Relaxed structures from a DFT study of a free-standing (-101) film of 8 cation layers cut from monoclinic (P21/c) HfO2; with 1 × (O replaced by NH) on each face per 35 Å² cell

They can include metastable forms, forms that only their symmetry keeps from distorting, and reference structures, such as a clean host or a free molecule. Many lattices were held, and may come from another functional. Learned potentials proposed many of the starting structures, and made any amorphous part.

A film (2 H, 16 Hf, 2 N and 30 O atoms), relaxed in r2SCAN+rVV10:
50
Lattice="5.1829 0 0 0 6.6928 0 0 0 31.8" pbc="T T F"
H 2.048 4.798 6.983
N 2.437 4.583 7.898
O 1.369 0.874 8.909
Hf 2.41 2.797 8.991
O 3.813 1.218 9.144
Hf 2.681 6.096 9.353
O 0.702 3.071 10.002
O 3.258 4.043 10.244
Hf 0.144 1.087 10.611
O 1.209 5.813 10.811
O 3.924 6.25 11.121
Hf 4.957 4.307 11.336
O 1.806 1.303 11.938
O 4.419 2.344 11.988
Hf 2.362 6.067 12.683
O 1.33 4.093 12.818
O 3.815 4.555 13.133
Hf 2.789 2.569 13.203
O 3.355 0.633 13.92
O 0.771 6.266 13.949
Hf 0.197 4.313 14.659
O 1.237 2.351 14.77
O 3.922 2.809 15.063
Hf 4.96 0.858 15.191
O 1.79 4.531 15.921
O 4.382 5.602 15.879
Hf 2.369 2.582 16.608
O 1.331 0.63 16.736
O 3.829 1.089 17.029
Hf 2.789 5.82 17.141
O 3.364 3.866 17.849
O 0.764 2.806 17.878
Hf 0.199 0.871 18.596
O 1.225 5.578 18.667
O 3.923 6.04 18.98
Hf 4.955 4.065 19.116
O 1.828 1.096 19.812
O 4.4 2.137 19.862
Hf 2.368 5.825 20.463
O 1.336 3.882 20.677
O 3.803 4.319 20.988
Hf 2.738 2.353 21.187
O 0.67 6.088 21.556
O 3.298 0.368 21.795
Hf 0.093 4.037 22.446
O 1.225 2.222 22.656
Hf 5.004 0.643 22.808
O 3.963 2.566 22.89
N 5.031 5.55 23.902
H 4.642 5.336 24.817
